Relaxed crystal structures

Sr6Ge5N2 (Pmmn), relaxed in r2SCAN:
{"group": "Pmmn", "origin": 2, "cell": {"a": 4.024, "b": 17.988, "c": 9.112}, "sites": [["Sr", "2a", 0.25, 0.25, 0.241], ["Sr", "2b", 0.25, 0.75, 0.1626], ["Sr", "4e", 0.25, 0.0661, 0.8859], ["Sr", "4e", 0.25, 0.6104, 0.4635], ["Ge", "2a", 0.25, 0.25, 0.5804], ["Ge", "4e", 0.25, 0.0554, 0.2627], ["Ge", "4e", 0.25, 0.6194, 0.8542], ["N", "4e", 0.25, 0.1669, 0.7071]]}

SrTaN2 (P4/nmm), relaxed in r2SCAN:
{"group": "P4/nmm", "origin": 2, "cell": {"a": 3.982, "c": 7.993}, "sites": [["Sr", "2c", 0.25, 0.25, 0.8486], ["Ta", "2c", 0.25, 0.25, 0.4132], ["N", "2c", 0.25, 0.25, 0.1752], ["N", "2b", 0.75, 0.25, 0.5]]}

BaTaN2 (P4/nmm), relaxed in r2SCAN:
{"group": "P4/nmm", "origin": 2, "cell": {"a": 4.066, "c": 8.339}, "sites": [["Ba", "2c", 0.25, 0.25, 0.8508], ["Ta", "2c", 0.25, 0.25, 0.4223], ["N", "2c", 0.25, 0.25, 0.2004], ["N", "2b", 0.75, 0.25, 0.5]]}

Sr5Ti4TaN10 (P4/n), relaxed in r2SCAN:
{"group": "P4/n", "origin": 2, "cell": {"a": 8.744, "c": 7.716}, "sites": [["Sr", "2c", 0.25, 0.25, 0.8419], ["Sr", "8g", 0.6467, 0.0549, 0.8394], ["Ta", "2c", 0.25, 0.25, 0.4174], ["Ti", "8g", 0.6497, 0.0524, 0.4146], ["N", "2c", 0.25, 0.25, 0.1736], ["N", "8g", 0.6498, 0.0511, 0.1763], ["N", "2b", 0.25, 0.75, 0.5], ["N", "8g", 0.4504, 0.1498, 0.5007]]}

SrNiBN (P4/nmm), relaxed in r2SCAN:
{"group": "P4/nmm", "origin": 2, "cell": {"a": 3.699, "c": 7.688}, "sites": [["Sr", "2c", 0.25, 0.25, 0.8312], ["B", "2c", 0.25, 0.25, 0.3602], ["N", "2c", 0.25, 0.25, 0.1798], ["Ni", "2b", 0.75, 0.25, 0.5]]}

Sr4CoNi3B4N4 (P-42m), relaxed in r2SCAN:
{"group": "P-42m", "cell": {"a": 5.213, "c": 7.695}, "sites": [["Sr", "4n", 0.2505, 0.2505, 0.8323], ["B", "4n", 0.2406, 0.2406, 0.3606], ["N", "4n", 0.2511, 0.2511, 0.1799], ["Co", "1c", 0, 0, 0.5], ["Ni", "1b", 0.5, 0.5, 0.5], ["Ni", "2f", 0.5, 0, 0.5]]}

Sr4NiPd3B4N4 (P-42m), relaxed in r2SCAN:
{"group": "P-42m", "cell": {"a": 5.428, "c": 7.811}, "sites": [["Sr", "4n", 0.2512, 0.2512, 0.8333], ["B", "4n", 0.2385, 0.2385, 0.3448], ["N", "4n", 0.2471, 0.2471, 0.1703], ["Ni", "1c", 0, 0, 0.5], ["Pd", "1b", 0.5, 0.5, 0.5], ["Pd", "2f", 0.5, 0, 0.5]]}

Sr4NiPd3B4N4 (Pccm), relaxed in r2SCAN:
{"group": "Pccm", "cell": {"a": 7.796, "b": 10.864, "c": 5.433}, "sites": [["Sr", "4q", 0.834, 0.1241, 0], ["Sr", "4q", 0.1674, 0.3732, 0], ["B", "4q", 0.3478, 0.112, 0], ["B", "4q", 0.6563, 0.3719, 0], ["N", "4q", 0.1727, 0.1221, 0], ["N", "4q", 0.831, 0.3747, 0], ["Ni", "2f", 0.5, 0, 0.25], ["Pd", "4l", 0.5, 0.2442, 0.25], ["Pd", "2h", 0.5, 0.5, 0.25]]}

Sr4NiPd3B4N4 (Pm), relaxed in r2SCAN:
{"group": "Pm", "cell": {"a": 9.768, "b": 3.852, "c": 7.022, "beta": 79.6}, "sites": [["Sr", "1a", 0, 0, 0], ["Sr", "1a", 0.5081, 0, 0.0851], ["Sr", "1a", 0.2293, 0, 0.5116], ["Sr", "1a", 0.7231, 0, 0.5481], ["Ni", "1b", -0.0443, 0.5, 0.626], ["Pd", "1b", 0.4373, 0.5, 0.771], ["Pd", "1b", 0.2378, 0.5, 0.1336], ["Pd", "1b", 0.7597, 0.5, 0.1673], ["B", "1b", 0.0399, 0.5, 0.3273], ["B", "1b", 0.4725, 0.5, 0.4726], ["B", "1b", 0.2185, 0.5, 0.8437], ["B", "1b", 0.7914, 0.5, 0.8322], ["N", "1b", 0.8993, 0.5, 0.3655], ["N", "1b", 0.4068, 0.5, 0.3257], ["N", "1b", 0.1142, 0.5, 0.7449], ["N", "1b", 0.6575, 0.5, 0.9123]]}
